Relaxed structures from a DFT study of these cases:
- the B-P pair (interstitial B and P on Cu's site) in Cu (Fm-3m); 108-site supercell
- interstitial B in Cu (Fm-3m); 108-site supercell
- P on Cu's site in Cu (Fm-3m); 108-site supercell

They can include metastable forms, forms that only their symmetry keeps from distorting, and reference structures, such as a clean host or a free molecule. Many lattices were held, and may come from another functional. Learned potentials proposed many of the starting structures, and made any amorphous part.

A supercell with interstitial B and P in place of Cu (1 B, 107 Cu and 1 P atoms), relaxed in r2SCAN:
109
Lattice="0 0 10.7158 10.7158 0 0 0 10.7158 0" pbc="T T T"
Cu 1.762 1.81 0.012
Cu 8.954 1.81 0.012
Cu 1.762 5.334 0.012
Cu 8.954 5.334 0.012
B 0 3.572 1.262
Cu 3.591 1.766 1.788
Cu 7.125 1.766 1.788
Cu 5.358 3.572 1.799
Cu 3.591 5.378 1.788
Cu 7.125 5.378 1.788
Cu 1.806 7.163 1.788
Cu 5.358 7.157 1.781
Cu 8.91 7.163 1.788
Cu 0 8.93 1.799
Cu 3.586 8.93 1.781
Cu 7.13 8.93 1.781
Cu 1.806 10.696 1.788
Cu 5.358 10.702 1.781
Cu 8.91 10.696 1.788
Cu 0 1.656 1.883
Cu 1.916 3.572 1.883
Cu 8.8 3.572 1.883
Cu 0 5.488 1.883
Cu 0 3.572 3.524
Cu 1.824 1.747 3.602
Cu 8.891 1.747 3.602
Cu 5.358 1.763 3.576
Cu 3.625 3.572 3.615
Cu 7.091 3.572 3.615
Cu 1.824 5.396 3.602
Cu 5.358 5.381 3.576
Cu 8.891 5.396 3.602
Cu 0 7.197 3.615
Cu 3.591 7.163 3.573
Cu 7.125 7.163 3.573
Cu 1.809 8.93 3.576
Cu 5.358 8.93 3.575
Cu 8.907 8.93 3.576
Cu 0 10.663 3.615
Cu 3.591 10.697 3.573
Cu 7.125 10.697 3.573
Cu 0 1.777 5.333
Cu 1.795 3.572 5.333
Cu 8.921 3.572 5.333
Cu 0 5.367 5.333
Cu 3.596 1.767 5.359
Cu 7.12 1.767 5.359
Cu 5.358 3.572 5.377
Cu 3.596 5.377 5.359
Cu 7.12 5.377 5.359
Cu 1.805 7.168 5.359
Cu 5.358 7.16 5.366
Cu 8.91 7.168 5.359
Cu 0 8.93 5.377
Cu 3.588 8.93 5.366
Cu 7.128 8.93 5.366
Cu 1.805 10.692 5.359
Cu 5.358 10.7 5.366
Cu 8.91 10.692 5.359
Cu 1.805 1.767 7.105
Cu 5.358 1.772 7.146
Cu 8.91 1.767 7.105
Cu 0 3.572 7.065
Cu 3.588 3.572 7.115
Cu 7.128 3.572 7.115
Cu 1.805 5.377 7.105
Cu 5.358 5.372 7.146
Cu 8.91 5.377 7.105
Cu 0 7.16 7.115
Cu 3.583 7.155 7.148
Cu 7.133 7.155 7.148
Cu 1.8 8.93 7.146
Cu 8.916 8.93 7.146
Cu 0 10.7 7.115
Cu 3.583 10.705 7.148
Cu 7.133 10.705 7.148
Cu 5.358 8.93 7.151
Cu 0 1.705 8.85
Cu 1.867 3.572 8.85
Cu 8.849 3.572 8.85
Cu 0 5.439 8.85
Cu 3.579 1.773 8.928
Cu 7.137 1.773 8.928
Cu 5.358 3.572 8.909
Cu 3.579 5.37 8.928
Cu 7.137 5.37 8.928
Cu 1.798 7.151 8.928
Cu 5.358 7.151 8.933
Cu 8.917 7.151 8.928
Cu 0 8.93 8.909
Cu 3.579 8.93 8.933
Cu 7.137 8.93 8.933
Cu 1.798 10.709 8.928
Cu 5.358 10.709 8.933
Cu 8.917 10.709 8.928
P 0 3.572 10.115
Cu 3.569 0.003 10.713
Cu 7.147 0.003 10.713
Cu 5.358 1.77 10.713
Cu 3.612 3.572 10.715
Cu 7.103 3.572 10.715
Cu 5.358 5.374 10.713
Cu 3.569 7.141 10.713
Cu 7.147 7.141 10.713
Cu 0 7.184 10.715
Cu 1.802 8.93 10.713
Cu 5.358 8.93 10.711
Cu 8.914 8.93 10.713
Cu 0 10.675 10.715

A supercell with interstitial B and P in place of Cu (1 B, 107 Cu and 1 P atoms), relaxed in r2SCAN:
109
Lattice="0 0 10.7158 10.7158 0 0 0 10.7158 0" pbc="T T T"
Cu 0.027 1.564 1.759
Cu 3.588 1.772 1.786
Cu 7.103 1.753 1.787
Cu 1.877 3.582 1.776
Cu 5.354 3.574 1.784
Cu 8.707 3.599 1.759
Cu 0.01 5.449 1.776
Cu 3.591 5.38 1.784
Cu 7.089 5.402 1.795
Cu 1.808 7.163 1.784
Cu 5.351 7.163 1.79
Cu 8.915 7.16 1.786
Cu 0.002 8.926 1.784
Cu 3.591 8.923 1.79
Cu 7.131 8.926 1.795
Cu 1.83 10.661 1.795
Cu 5.355 10.703 1.795
Cu 8.897 10.675 1.787
B 10.616 3.473 1.885
Cu 7.147 0.004 3.581
Cu 1.788 1.774 3.584
Cu 5.354 1.773 3.585
Cu 8.951 1.807 3.551
Cu 3.588 3.571 3.586
Cu 7.103 3.571 3.605
Cu 1.8 5.372 3.62
Cu 5.35 5.371 3.586
Cu 8.918 5.36 3.584
Cu 7.14 7.149 3.582
Cu 0 7.16 3.586
Cu 3.58 7.152 3.581
Cu 1.799 8.922 3.586
Cu 5.363 8.935 3.587
Cu 8.917 8.926 3.585
Cu 3.577 10.712 3.582
Cu 10.714 10.675 3.605
Cu 0.027 3.599 3.794
Cu 8.921 0.004 5.354
Cu 3.577 1.776 5.361
Cu 7.147 1.777 5.354
Cu 10.714 1.753 5.399
Cu 1.83 3.563 5.413
Cu 5.355 3.563 5.371
Cu 8.897 3.571 5.399
Cu 3.593 5.367 5.369
Cu 7.137 5.36 5.365
Cu 10.707 5.402 5.413
Cu 8.919 7.149 5.361
Cu 1.795 7.165 5.369
Cu 5.367 7.155 5.36
Cu 3.583 8.939 5.36
Cu 7.142 8.937 5.359
Cu 10.707 8.926 5.371
Cu 1.788 10.709 5.365
Cu 5.365 10.714 5.359
Cu 5.363 1.771 7.138
Cu 8.917 1.773 7.148
Cu 0.002 3.574 7.148
Cu 7.131 3.563 7.147
Cu 1.805 5.377 7.12
Cu 5.366 5.367 7.136
Cu 3.591 7.163 7.134
Cu 7.142 7.155 7.135
Cu 1.795 8.937 7.136
Cu 5.369 8.941 7.133
Cu 8.915 8.935 7.138
Cu 3.583 10.713 7.135
Cu 7.142 10.714 7.137
Cu 10.707 10.703 7.147
Cu 1.799 1.771 7.152
Cu 3.591 3.568 7.151
Cu 8.915 5.371 7.152
Cu 10.711 7.163 7.151
Cu 0 1.772 8.914
Cu 3.58 1.777 8.922
Cu 7.14 1.776 8.925
Cu 1.808 3.574 8.911
Cu 5.351 3.568 8.91
Cu 8.915 3.571 8.914
Cu 0.002 5.38 8.911
Cu 3.598 5.376 8.904
Cu 7.133 5.367 8.908
Cu 1.804 7.17 8.904
Cu 5.368 7.163 8.911
Cu 8.921 7.152 8.922
Cu 3.591 8.94 8.911
Cu 7.142 8.939 8.918
Cu 10.711 8.923 8.91
Cu 1.795 10.705 8.908
Cu 5.367 10.713 8.918
Cu 8.919 10.712 8.925
Cu 0.01 3.582 10.625
P 1.863 5.435 10.639
Cu 1.8 1.738 10.701
Cu 5.35 1.771 10.703
Cu 8.918 1.774 10.714
Cu 3.591 3.574 10.694
Cu 7.089 3.563 10.672
Cu 5.382 5.377 10.697
Cu 8.882 5.372 10.701
Cu 0.002 7.163 10.694
Cu 3.598 7.17 10.698
Cu 7.133 7.165 10.707
Cu 5.366 8.937 10.707
Cu 8.915 8.922 10.703
Cu 1.805 8.953 10.697
Cu 3.593 10.705 10.707
Cu 7.137 10.709 10.714
Cu 10.707 10.661 10.672

A supercell with interstitial B and P in place of Cu (1 B, 107 Cu and 1 P atoms), relaxed in r2SCAN:
109
Lattice="0 0 10.7158 10.7158 0 0 0 10.7158 0" pbc="T T T"
Cu 0 5.563 1.739
Cu 0 1.661 1.79
Cu 3.605 1.758 1.789
Cu 7.111 1.758 1.789
B 0 3.615 1.803
Cu 1.941 3.571 1.781
Cu 5.358 3.565 1.79
Cu 8.775 3.571 1.781
Cu 3.607 5.382 1.79
Cu 7.108 5.382 1.79
Cu 1.836 7.186 1.801
Cu 5.358 7.161 1.801
Cu 8.88 7.186 1.801
Cu 0 8.935 1.787
Cu 3.59 8.939 1.791
Cu 7.126 8.939 1.791
Cu 1.809 10.691 1.789
Cu 5.358 10.707 1.791
Cu 8.907 10.691 1.789
Cu 3.582 0.002 3.584
Cu 7.134 0.002 3.584
Cu 1.803 1.778 3.585
Cu 5.358 1.775 3.59
Cu 8.913 1.778 3.585
Cu 3.602 3.571 3.599
Cu 7.114 3.571 3.599
Cu 1.789 5.368 3.571
Cu 5.358 5.366 3.591
Cu 8.927 5.368 3.571
Cu 3.584 7.15 3.587
Cu 7.132 7.15 3.587
Cu 0 7.181 3.619
Cu 1.804 8.94 3.587
Cu 5.358 8.936 3.59
Cu 8.912 8.94 3.587
Cu 0 10.694 3.592
Cu 0 3.559 3.739
Cu 1.797 -0.001 5.365
Cu 8.918 -0.001 5.365
Cu 0 1.754 5.394
Cu 3.583 1.781 5.364
Cu 7.133 1.781 5.364
Cu 1.816 3.572 5.387
Cu 5.358 3.569 5.371
Cu 8.9 3.572 5.387
Cu 0 5.377 5.389
Cu 3.578 5.362 5.363
Cu 7.138 5.362 5.363
Cu 5.358 7.15 5.369
Cu 1.804 7.151 5.362
Cu 8.912 7.151 5.362
Cu 0 8.944 5.371
Cu 3.581 8.934 5.367
Cu 7.135 8.934 5.367
Cu 5.358 10.713 5.365
Cu 1.804 1.773 7.138
Cu 5.358 1.774 7.138
Cu 8.911 1.773 7.138
Cu 0 3.569 7.14
Cu 3.589 3.568 7.14
Cu 7.127 3.568 7.14
Cu 1.801 5.368 7.144
Cu 5.358 5.362 7.141
Cu 8.915 5.368 7.144
Cu 3.577 7.149 7.145
Cu 7.139 7.149 7.145
Cu 0 7.158 7.115
Cu 1.797 8.929 7.144
Cu 5.358 8.93 7.141
Cu 8.919 8.929 7.144
Cu 0 10.695 7.146
Cu 3.582 10.71 7.14
Cu 7.134 10.71 7.14
Cu 0 1.755 8.885
Cu 3.583 1.775 8.917
Cu 7.133 1.775 8.917
Cu 1.814 3.569 8.898
Cu 5.358 3.564 8.909
Cu 8.901 3.569 8.898
Cu 0 5.374 8.9
Cu 3.58 5.36 8.92
Cu 7.136 5.36 8.92
Cu 1.796 7.145 8.926
Cu 5.358 7.147 8.913
Cu 8.92 7.145 8.926
Cu 0 8.93 8.918
Cu 3.578 8.928 8.922
Cu 7.138 8.928 8.922
Cu 1.799 10.708 8.918
Cu 5.358 10.709 8.919
Cu 8.917 10.708 8.918
Cu 0 3.535 10.57
Cu 0 0.009 10.691
Cu 1.813 1.769 10.7
Cu 5.358 1.767 10.701
Cu 8.903 1.769 10.7
Cu 3.608 3.564 10.687
Cu 7.108 3.564 10.687
Cu 1.813 5.358 10.704
Cu 5.358 5.357 10.703
Cu 8.903 5.358 10.704
Cu 3.608 7.149 10.711
Cu 7.108 7.149 10.711
P 0 7.197 10.663
Cu 1.797 8.933 10.706
Cu 5.358 8.94 10.707
Cu 8.919 8.933 10.706
Cu 3.578 10.706 10.707
Cu 7.138 10.706 10.707
